Relaxed surfaces of SiGeW6 (Pmma)

Miller indices refer to the conventional cell with roughly a = 4.5 Å, b = 4.5 Å, c = 11.9 Å. A slab's termination, or an adsorbate's site, needn't be the most stable one. Unless it was free, the lattice is the bulk crystal's, which may come from another functional.

A (001) slab (2 Ge, 2 Si and 12 W atoms), relaxed in r2SCAN:
16
Lattice="4.5222 0 0 0 4.5219 0 0 0 25.2151" pbc="T T F"
Ge 1.131 2.261 7.153
Si 3.392 0 7.59
W 1.131 0 8.715
W 3.392 2.261 8.722
W 1.131 2.261 10.204
W 3.392 0 10.272
W 1.131 0 11.841
W 3.392 2.261 11.855
W 3.392 0 13.374
W 1.131 2.261 13.361
W 1.131 0 14.943
W 3.392 2.261 15.011
W 3.392 0 16.5
W 1.131 2.261 16.493
Si 1.131 0 17.625
Ge 3.392 2.261 18.062
